Relaxed crystal structures

LiV4O10 (Pm), relaxed in r2SCAN+U:
{"group": "Pm", "cell": {"a": 11.39, "b": 3.543, "c": 4.599, "beta": 90.79}, "sites": [["Li", "1b", 0.28, 0.5, 0.79], ["V", "1a", 0.3842, 0, 0.3481], ["V", "1a", 0.0836, 0, 0.3817], ["V", "1b", 0.5812, 0.5, 0.5899], ["V", "1b", 0.8808, 0.5, 0.6031], ["O", "1a", 0.2298, 0, 0.5033], ["O", "1a", 0.5522, 0, 0.4704], ["O", "1a", 0.913, 0, 0.4962], ["O", "1a", 0.3586, 0, -0.0004], ["O", "1a", 0.0928, 0, 0.0375], ["O", "1b", 0.7313, 0.5, 0.4898], ["O", "1b", 0.4079, 0.5, 0.493], ["O", "1b", 0.0513, 0.5, 0.4913], ["O", "1b", 0.5819, 0.5, 0.9323], ["O", "1b", 0.8787, 0.5, 0.9448]]}
